Relaxed point defects in Bi2Te2S (R-3m)

Each is one defect in a periodic cell, named by the atoms that it adds and removes. Nearby atoms may have rearranged, and its site needn't be the most stable one. Unless it was free, the lattice is the bulk crystal's, which may come from another functional.

Cl in place of one Te atom (Bi20ClS10Te19, charge +1), relaxed in r2SCAN+rVV10:
50
Lattice="10.6389 -3.6854 0 -4.2556 2.4569 -10.1795 0 14.7417 0" pbc="T T T"
S 0.003 2.468 -10.174
S 4.277 2.464 -10.161
Bi 2.157 1.214 -8.453
Bi -2.118 8.589 -8.472
Bi 2.124 8.624 -8.454
Bi 6.366 8.567 -8.465
Bi 0.007 12.26 -8.469
Bi 4.26 12.271 -8.466
Bi 6.387 1.25 -8.416
Bi -0.023 4.895 -8.415
Bi 4.285 4.881 -8.437
Bi -2.085 15.981 -8.417
Te 2.126 3.67 -6.668
Te -0.005 7.374 -6.675
Te 4.247 7.385 -6.692
Te 2.111 11.035 -6.679
Te -2.151 11.054 -6.69
Te 6.377 11.051 -6.702
Te -0.016 14.735 -6.684
Te 4.254 -0.035 -6.649
Te -2.171 3.664 -6.623
Te 6.387 3.695 -6.648
Te 2.138 6.135 -3.556
Te 0.021 9.833 -3.557
Te 4.297 2.447 -3.519
Te 8.519 2.443 -3.521
Te 0.005 2.458 -3.518
Te 6.405 6.151 -3.537
Te 4.29 9.861 -3.53
Te 8.513 9.863 -3.533
Te 2.168 13.528 -3.527
Cl 6.393 -1.2 -3.13
Bi 2.154 1.253 -1.752
Bi 4.236 4.938 -1.768
Bi 8.524 4.93 -1.775
Bi 2.132 8.581 -1.778
Bi 6.382 8.611 -1.755
Bi -0.018 12.287 -1.799
Bi -0.004 4.916 -1.745
Bi 4.184 12.243 -1.663
Bi 8.601 -2.488 -1.649
Bi 6.38 1.337 -1.635
S 10.529 -3.616 -0.078
S 6.388 3.575 -0.066
S 2.228 11.114 -0.092
S 2.133 3.682 -0.001
S 0.026 7.372 -0.028
S 4.248 7.369 -0.023
S 8.517 7.376 -0.032
S 6.378 11.052 -0.013

Cl in place of one Te atom (Bi20ClS10Te19, charge -1), relaxed in r2SCAN+rVV10:
50
Lattice="10.6389 -3.6854 0 -4.2556 2.4569 -10.1795 0 14.7417 0" pbc="T T T"
S 2.141 6.132 -10.157
S -4.18 2.453 -10.136
S 4.335 2.551 -10.08
Bi 0.046 4.88 -8.475
Bi -2.093 8.583 -8.456
Bi 2.127 8.586 -8.49
Bi 6.4 8.604 -8.471
Bi 0.036 12.297 -8.468
Bi 4.251 12.323 -8.502
Bi -2.143 15.999 -8.523
Bi 2.103 1.191 -8.423
Bi 6.42 1.182 -8.424
Bi 4.264 4.939 -8.405
Te 4.243 -0.013 -6.664
Te -2.132 3.664 -6.656
Te 6.389 3.678 -6.66
Te -0.007 7.337 -6.678
Te 4.269 7.405 -6.664
Te -2.141 11.064 -6.693
Te 2.126 11.06 -6.69
Te 6.371 11.056 -6.732
Te -0.008 14.726 -6.661
Te 2.116 3.674 -6.644
Cl 5.671 -1.426 -3.856
Te 4.245 9.788 -3.553
Te 4.398 2.355 -3.495
Te 8.582 2.416 -3.499
Te 0.01 2.489 -3.478
Te 2.21 6.137 -3.531
Te 6.445 6.156 -3.516
Te 0.002 9.856 -3.482
Te 8.449 10.031 -3.466
Te 2.019 13.524 -3.55
Bi 6.654 0.825 -1.798
Bi 2.187 1.233 -1.758
Bi 4.339 4.821 -1.765
Bi 4.147 12.28 -1.838
Bi -0.108 12.394 -1.755
Bi 8.385 -2.073 -1.702
Bi 8.511 4.891 -1.722
Bi 0.104 4.956 -1.738
Bi 2.137 8.601 -1.741
Bi 6.386 8.652 -1.75
S 4.31 -0.023 -0.053
S 2.19 11.101 -0.103
S 2.177 3.665 -0.008
S 0.021 7.37 -0.006
S 4.263 7.352 -0.002
S 8.468 7.358 -0.016
S 6.337 11.096 -0.023

Cl in place of one Te atom (Bi20ClS10Te19, charge +1), relaxed in HSE06:
50
Lattice="10.6389 -3.6854 0 -4.2556 2.4569 -10.1795 0 14.7417 0" pbc="T T T"
S 0.006 2.47 -10.175
S 4.279 2.462 -10.16
S -2.122 6.138 -10.175
Bi 2.155 1.218 -8.463
Bi -2.118 8.586 -8.478
Bi 2.124 8.626 -8.461
Bi 6.363 8.561 -8.472
Bi 0.01 12.258 -8.482
Bi 4.258 12.268 -8.473
Bi 6.385 1.253 -8.42
Bi -0.016 4.892 -8.424
Bi 4.289 4.872 -8.445
Bi -2.073 15.98 -8.418
Te 4.242 -0.033 -6.688
Te -2.15 3.674 -6.664
Te 2.135 3.674 -6.694
Te 6.393 3.694 -6.671
Te 0.005 7.377 -6.705
Te 4.253 7.383 -6.727
Te 2.114 11.022 -6.712
Te 6.386 11.035 -6.744
Te -2.144 11.052 -6.723
Te -0.01 14.732 -6.712
Te 0.02 2.463 -3.484
Te 4.278 2.473 -3.487
Te 8.526 2.467 -3.489
Te 2.136 6.136 -3.522
Te 6.396 6.15 -3.503
Te 0.009 9.83 -3.52
Te 4.272 9.843 -3.5
Te 8.522 9.846 -3.503
Te 2.136 13.531 -3.495
Cl 6.394 -1.204 -3.101
Bi 4.231 4.942 -1.756
Bi 8.523 4.936 -1.761
Bi 2.128 8.58 -1.77
Bi -0.024 12.285 -1.792
Bi 2.154 1.259 -1.743
Bi -0.005 4.92 -1.735
Bi 6.382 8.614 -1.749
Bi 4.168 12.238 -1.658
Bi 8.614 -2.496 -1.643
Bi 6.376 1.353 -1.633
S 10.512 -3.609 -0.082
S 6.389 3.557 -0.074
S 2.246 11.118 -0.099
S 0.028 7.37 -0.025
S 4.245 7.371 -0.019
S 8.514 7.379 -0.028
S 6.378 11.053 -0.012

Cl in place of one Te atom (Bi20ClS10Te19, atomic moments summing to 0.6 μB), relaxed in HSE06:
50
Lattice="10.6389 -3.6854 0 -4.2556 2.4569 -10.1795 0 14.7417 0" pbc="T T T"
S 0.012 2.461 -10.155
S -2.124 6.144 -10.169
S 2.125 13.517 -10.171
S 4.278 2.465 -10.147
Bi -2.115 8.591 -8.481
Bi 2.129 8.61 -8.473
Bi 6.365 8.562 -8.471
Bi 0.019 12.259 -8.478
Bi 4.258 12.267 -8.464
Bi 2.148 1.222 -8.445
Bi 6.377 1.251 -8.418
Bi -0.021 4.896 -8.423
Bi 4.288 4.874 -8.446
Bi -2.086 15.994 -8.427
Te 6.391 11.031 -6.754
Te 4.246 -0.029 -6.685
Te -2.157 3.681 -6.673
Te 2.127 3.69 -6.692
Te 6.391 3.699 -6.679
Te 0.005 7.376 -6.708
Te 4.262 7.379 -6.734
Te 2.115 11.017 -6.727
Te -2.14 11.056 -6.732
Te -0.018 14.73 -6.721
Te 0.023 2.457 -3.462
Te 4.29 2.455 -3.473
Te 8.519 2.46 -3.475
Te 2.14 6.135 -3.513
Te 6.395 6.156 -3.491
Te 0.008 9.831 -3.501
Te 4.27 9.846 -3.482
Te 8.512 9.862 -3.475
Te 2.142 13.527 -3.477
Cl 6.391 -1.205 -3.126
Bi 2.128 8.581 -1.758
Bi -0.023 12.293 -1.773
Bi 2.161 1.253 -1.73
Bi 0 4.925 -1.724
Bi 4.237 4.937 -1.741
Bi 8.521 4.941 -1.75
Bi 6.381 8.617 -1.73
Bi 8.606 -2.481 -1.623
Bi 6.385 1.338 -1.621
Bi 4.169 12.237 -1.629
S 10.515 -3.613 -0.081
S 6.378 3.56 -0.076
S 2.249 11.119 -0.094
S 0.026 7.366 -0.018
S 4.247 7.362 -0.013
S 8.511 7.38 -0.02

Cl in place of one Te atom (Bi20ClS10Te19, charge -1), relaxed in HSE06:
50
Lattice="10.6389 -3.6854 0 -4.2556 2.4569 -10.1795 0 14.7417 0" pbc="T T T"
S -4.165 2.435 -10.131
S 4.323 2.557 -10.079
S 2.139 6.167 -10.147
Bi 0.063 4.889 -8.506
Bi -2.085 8.586 -8.477
Bi 2.126 8.593 -8.511
Bi 6.399 8.602 -8.488
Bi 0.05 12.301 -8.483
Bi 4.259 12.309 -8.505
Bi -2.133 15.991 -8.54
Bi 2.094 1.19 -8.416
Bi 6.434 1.193 -8.433
Bi 4.272 4.944 -8.415
Te 6.381 11.045 -6.767
Te 4.266 -0.012 -6.709
Te -2.103 3.673 -6.717
Te 2.126 3.686 -6.676
Te 6.4 3.68 -6.695
Te 0.004 7.335 -6.72
Te 4.28 7.416 -6.701
Te -2.135 11.059 -6.738
Te 2.138 11.07 -6.721
Te 0.003 14.719 -6.682
Cl 5.612 -1.464 -3.819
Te 4.387 2.365 -3.457
Te 8.573 2.416 -3.456
Te 2.196 6.133 -3.497
Te 6.43 6.156 -3.482
Te 4.213 9.775 -3.519
Te -0.011 9.862 -3.46
Te 2.005 13.526 -3.507
Te 0.01 2.495 -3.441
Te 8.447 10.029 -3.423
Bi 6.678 0.809 -1.775
Bi 4.341 4.814 -1.75
Bi 4.119 12.25 -1.817
Bi 8.406 -2.047 -1.682
Bi 2.196 1.237 -1.747
Bi 8.51 4.907 -1.722
Bi 0.107 4.959 -1.729
Bi 2.116 8.591 -1.735
Bi 6.377 8.657 -1.739
Bi -0.113 12.403 -1.745
S 2.182 11.085 -0.097
S 4.308 -0.037 -0.049
S 2.181 3.668 -0.013
S 0.012 7.36 -0.007
S 4.257 7.357 0
S 8.458 7.367 -0.019
S 6.338 11.089 -0.014

Sb in place of one Te atom (Bi20S10SbTe19, charge +1), relaxed in r2SCAN+rVV10:
50
Lattice="10.6389 -3.6854 0 -4.2556 2.4569 -10.1795 0 14.7417 0" pbc="T T T"
S -0.017 2.458 -10.168
S 0.006 9.826 -10.173
S 4.222 9.854 -10.158
S 2.119 13.518 -10.171
S -4.216 2.44 -10.127
S 4.354 2.412 -10.146
S 1.938 6.036 -10.084
Bi 2.086 1.21 -8.508
Bi 4.289 4.832 -8.484
Bi 0.114 4.951 -8.5
Bi 4.248 12.288 -8.467
Bi 6.301 1.182 -8.367
Bi 6.363 8.521 -8.412
Bi -2.109 8.582 -8.438
Bi 2.119 8.616 -8.423
Bi 0.063 12.297 -8.434
Bi -2.145 16.009 -8.355
Te 4.13 0.004 -6.67
Te 2.134 3.678 -6.684
Te 6.355 3.689 -6.661
Te 4.255 7.334 -6.689
Te -2.131 11.043 -6.67
Te 6.358 10.983 -6.687
Te -0.01 7.352 -6.648
Te 2.134 11.047 -6.638
Te 0.012 14.735 -6.648
Te -2.436 3.546 -6.225
Sb 6.572 -1.15 -3.994
Te 0.134 2.479 -3.54
Te 4.263 2.471 -3.532
Te 8.564 2.531 -3.506
Te 2.147 6.165 -3.518
Te 6.404 6.159 -3.491
Te 8.528 9.803 -3.54
Te -0.001 9.855 -3.455
Te 4.257 9.856 -3.499
Te 2.104 13.523 -3.496
Bi 8.495 -2.358 -1.995
Bi 6.418 1.132 -1.985
Bi 2.139 1.241 -1.67
Bi 0.023 4.909 -1.702
Bi 4.239 4.908 -1.713
Bi 8.527 4.975 -1.733
Bi 2.133 8.56 -1.732
Bi 6.368 8.628 -1.705
Bi 4.141 12.279 -1.704
Bi -0.052 12.374 -1.684
S 2.13 3.678 -0.002
S 0.04 7.337 -0.016
S 2.324 11.269 -0.032

Sb in place of one Te atom (Bi38S19SbTe37, charge -1), relaxed in r2SCAN+rVV10:
95
Lattice="-4.2556 9.8278 -10.1795 -14.8945 3.6854 0 -4.2556 12.2847 10.1795" pbc="T T T"
Bi -12.793 12.281 -8.453
Bi -8.524 12.284 -8.464
Bi -17.024 12.286 -8.441
Te -4.266 7.355 -6.69
Te -14.897 11.071 -6.676
Te -10.647 11.051 -6.702
Te -6.397 11.056 -6.687
Te -17.039 14.738 -6.676
Te -12.752 14.741 -6.691
Sb -4.253 9.838 -3.693
Te -10.646 6.142 -3.496
Te -6.389 6.136 -3.511
Te -17.017 9.822 -3.514
Te -12.764 9.826 -3.494
Te -8.523 9.837 -3.508
Te -14.889 13.526 -3.518
Te -10.646 13.521 -3.492
Te -6.398 13.521 -3.515
Te -17.014 17.208 -3.518
Te -12.762 17.206 -3.497
Te -8.508 17.203 -3.49
Bi -6.275 8.668 -1.86
Bi -17.104 12.345 -1.859
Bi -19.147 15.874 -1.855
Bi -12.758 4.925 -1.718
Bi -8.499 4.936 -1.721
Bi -4.246 4.926 -1.736
Bi -14.884 8.622 -1.723
Bi -10.616 8.6 -1.723
Bi -12.78 12.285 -1.731
Bi -8.506 12.292 -1.734
Bi -14.894 15.973 -1.74
Bi -10.633 15.979 -1.73
Bi -6.364 15.968 -1.725
Bi -17.027 19.65 -1.73
Bi -12.757 19.664 -1.729
Bi -8.498 19.66 -1.721
S -10.654 3.681 0.002
S -6.385 3.686 -0.014
S -2.133 3.683 -0.013
S -8.595 7.323 0.027
S -12.771 7.359 0.004
S -4.258 7.354 -0.012
S -14.824 11.011 0.028
S -10.641 11.052 -0.012
S -6.4 11.063 -0.013
S -12.773 14.746 -0.013
S -8.514 14.739 -0.014
S -17.011 14.751 -0.014
S -14.895 18.425 -0.013
S -10.64 18.433 -0.003
S -19.152 18.516 0.03
S -21.281 22.118 0
S -17.025 22.115 -0.004
S -12.766 22.107 -0.005
S -8.52 22.11 0.001
Bi -14.895 6.139 1.733
Bi -6.406 6.149 1.682
Bi -10.632 6.157 1.727
Bi -17.034 9.833 1.682
Bi -12.79 9.822 1.719
Bi -8.528 9.802 1.69
Bi -4.275 9.817 1.674
Bi -14.918 13.49 1.679
Bi -10.655 13.494 1.716
Bi -6.389 13.497 1.683
Bi -17.054 17.186 1.68
Bi -12.79 17.182 1.715
Bi -8.52 17.188 1.717
Bi -19.166 20.86 1.714
Bi -14.914 20.872 1.717
Bi -10.652 20.878 1.723
Te -4.265 4.926 3.455
Te -14.912 8.601 3.489
Te -10.618 8.598 3.504
Te -6.378 8.598 3.462
Te -17.034 12.284 3.458
Te -12.776 12.283 3.48
Te -8.506 12.269 3.458
Te -19.157 15.954 3.46
Te -14.918 15.951 3.458
Te -10.644 15.957 3.477
Te -6.394 15.951 3.482
Te -17.026 19.64 3.483
Te -12.777 19.644 3.484
Te -14.896 11.063 6.682
Te -10.639 11.059 6.686
Te -6.379 11.059 6.688
Te -17.023 14.748 6.688
Te -12.765 14.747 6.691
Te -8.51 14.741 6.685
Te -19.149 18.432 6.691
Bi -14.883 13.524 8.456
Bi -10.63 13.516 8.452
Bi -6.371 13.521 8.455

Sb in place of one Te atom (Bi38S19SbTe37, atomic moments summing to 0.6 μB), relaxed in r2SCAN+rVV10:
95
Lattice="-4.2556 9.8278 -10.1795 -14.8945 3.6854 0 -4.2556 12.2847 10.1795" pbc="T T T"
Bi -12.797 12.283 -8.46
Bi -8.534 12.286 -8.465
Bi -17.027 12.281 -8.446
Te -4.255 7.369 -6.691
Te -14.894 11.07 -6.687
Te -10.642 11.052 -6.708
Te -6.379 11.058 -6.687
Te -17.05 14.731 -6.656
Te -12.745 14.743 -6.699
Sb -4.243 9.842 -3.645
Te -10.639 6.139 -3.491
Te -6.391 6.12 -3.52
Te -17.011 9.812 -3.518
Te -12.764 9.832 -3.497
Te -8.539 9.85 -3.517
Te -14.879 13.525 -3.521
Te -10.641 13.53 -3.495
Te -6.397 13.541 -3.516
Te -17.008 17.218 -3.518
Te -12.766 17.21 -3.505
Te -8.505 17.212 -3.495
Bi -6.344 8.626 -1.899
Bi -17.055 12.326 -1.87
Bi -19.129 15.929 -1.874
Bi -12.76 4.914 -1.719
Bi -8.514 4.903 -1.724
Bi -4.233 4.921 -1.727
Bi -14.873 8.611 -1.721
Bi -10.646 8.6 -1.723
Bi -12.753 12.291 -1.728
Bi -8.498 12.307 -1.721
Bi -14.878 15.979 -1.729
Bi -10.625 15.99 -1.734
Bi -6.359 15.99 -1.726
Bi -17.015 19.674 -1.733
Bi -12.749 19.667 -1.736
Bi -8.497 19.665 -1.724
S -0.001 0.004 -0.003
S -10.628 3.685 -0.005
S -6.36 3.676 -0.012
S -2.128 3.687 -0.021
S -8.586 7.328 0.031
S -4.263 7.345 -0.022
S -12.763 7.377 -0.008
S -14.83 11.019 0.023
S -10.642 11.07 -0.02
S -6.42 11.07 -0.016
S -17.001 14.757 -0.023
S -12.773 14.755 -0.023
S -8.514 14.762 -0.018
S -14.889 18.422 -0.023
S -10.636 18.443 -0.007
S -19.15 18.505 0.019
S -21.275 22.127 -0.004
S -17.016 22.108 -0.01
S -12.756 22.109 -0.012
Bi -4.271 9.826 1.646
Bi -14.899 6.147 1.733
Bi -10.602 6.179 1.743
Bi -6.374 6.154 1.681
Bi -17.038 9.843 1.671
Bi -12.797 9.83 1.718
Bi -8.51 9.834 1.692
Bi -14.924 13.501 1.673
Bi -10.661 13.498 1.717
Bi -6.384 13.499 1.673
Bi -17.049 17.185 1.674
Bi -12.791 17.19 1.71
Bi -8.523 17.179 1.722
Bi -19.166 20.857 1.71
Bi -14.917 20.876 1.708
Bi -10.653 20.879 1.711
Te -6.364 8.61 3.445
Te -17.04 12.295 3.442
Te -19.15 15.953 3.441
Te -4.252 4.928 3.458
Te -14.912 8.61 3.481
Te -10.615 8.607 3.501
Te -12.775 12.289 3.475
Te -8.501 12.286 3.458
Te -14.909 15.958 3.454
Te -10.643 15.965 3.479
Te -6.386 15.954 3.48
Te -17.017 19.647 3.474
Te -12.768 19.653 3.477
Te -14.894 11.073 6.676
Te -10.636 11.06 6.678
Te -6.374 11.062 6.678
Te -17.019 14.746 6.686
Te -12.764 14.741 6.686
Te -8.502 14.744 6.678
Te -19.139 18.428 6.689
Bi -10.614 13.517 8.448
Bi -6.364 13.52 8.449
Bi -14.882 13.521 8.457

One interstitial H atom (Bi20HS10Te20, charge +1), loosely relaxed in r2SCAN+rVV10:
51
Lattice="10.6389 -3.6854 0 -4.2556 2.4569 -10.1795 0 14.7417 0" pbc="T T T"
S -0.001 2.449 -10.173
S -2.151 6.13 -10.153
S 2.168 6.137 -10.165
S -0.044 9.836 -10.175
S 4.276 2.46 -10.141
H 6.566 -0.182 -9.721
Bi 2.138 1.235 -8.458
Bi -2.099 8.636 -8.46
Bi 2.138 8.597 -8.454
Bi 6.384 8.604 -8.474
Bi -0.002 12.294 -8.464
Bi -0.029 4.896 -8.443
Bi 4.219 4.965 -8.438
Bi 4.223 12.241 -8.415
Bi -2.088 15.924 -8.415
Bi 6.355 1.507 -8.128
Te 2.102 3.68 -6.667
Te -0.007 7.369 -6.676
Te 4.231 7.408 -6.662
Te 2.085 11.047 -6.658
Te 6.366 11.038 -6.664
Te -2.139 11.08 -6.677
Te 0.008 14.731 -6.65
Te 4.216 -0.007 -6.631
Te -2.134 3.682 -6.632
Te 6.371 3.912 -6.494
Te 0.007 9.697 -3.622
Te 2.177 13.505 -3.568
Te 6.389 -1.209 -3.518
Te 8.527 2.437 -3.497
Te 0.019 2.473 -3.519
Te 4.305 2.47 -3.509
Te 2.144 6.124 -3.505
Te 6.38 6.141 -3.498
Te 4.272 9.833 -3.514
Te 8.506 9.835 -3.546
Bi 0.019 12.107 -1.952
Bi 8.476 -2.439 -1.775
Bi 2.177 1.233 -1.809
Bi 6.399 1.225 -1.693
Bi -0.001 4.901 -1.695
Bi 4.227 4.923 -1.709
Bi 8.49 4.885 -1.725
Bi 2.144 8.574 -1.736
Bi 6.397 8.618 -1.738
Bi 4.253 12.279 -1.724
S -0.003 14.549 -0.118
S 10.635 3.685 0.001
S 8.526 7.39 -0.017
S 2.117 11.072 -0.016
S 6.386 11.056 -0.013

One interstitial H atom (Bi20HS10Te20, charge -1), relaxed in r2SCAN+rVV10:
51
Lattice="10.6389 -3.6854 0 -4.2556 2.4569 -10.1795 0 14.7417 0" pbc="T T T"
S 4.223 9.831 -10.169
S -0.036 9.855 -10.168
S -2.128 13.529 -10.163
S 2.135 13.479 -10.151
S 6.326 13.478 -10.169
S 0.207 2.185 -10.138
S 4.268 2.441 -10.149
H -1.661 3.97 -9.681
Bi -0.135 4.782 -8.522
Bi 4.204 4.886 -8.457
Bi 2.079 8.558 -8.457
Bi 6.366 8.596 -8.458
Bi 2.188 1.182 -8.425
Bi 6.395 1.203 -8.379
Bi -2.168 8.652 -8.438
Bi -0.02 12.281 -8.427
Bi 4.242 12.258 -8.41
Bi -2.096 15.96 -8.421
Te 2.095 3.652 -6.683
Te 6.323 3.69 -6.66
Te -0.081 7.336 -6.72
Te 4.211 7.355 -6.683
Te 2.083 11.028 -6.651
Te 6.378 11.036 -6.666
Te 4.327 -0.062 -6.591
Te -2.125 3.665 -6.568
Te -2.183 11.135 -6.622
Te -0.004 14.74 -6.639
Te 8.42 2.519 -3.566
Te 6.4 -1.229 -3.521
Te 2.108 6.162 -3.545
Te 6.367 6.169 -3.524
Te -0.011 9.834 -3.524
Te 4.267 9.784 -3.548
Te 8.52 9.845 -3.5
Te 4.191 2.447 -3.422
Te 0.004 2.479 -3.445
Te 2.146 13.555 -3.412
Bi 2.103 8.615 -1.758
Bi 8.499 -2.446 -1.712
Bi 6.374 1.24 -1.745
Bi 4.202 4.949 -1.731
Bi 8.457 4.92 -1.744
Bi -0.052 4.981 -1.745
Bi 6.362 8.604 -1.729
Bi -0.021 12.288 -1.719
Bi 4.276 12.26 -1.728
Bi 2.056 1.266 -1.507
S 6.347 3.692 -0.027
S 10.6 3.728 -0.021
S 1.964 4.009 -0.045
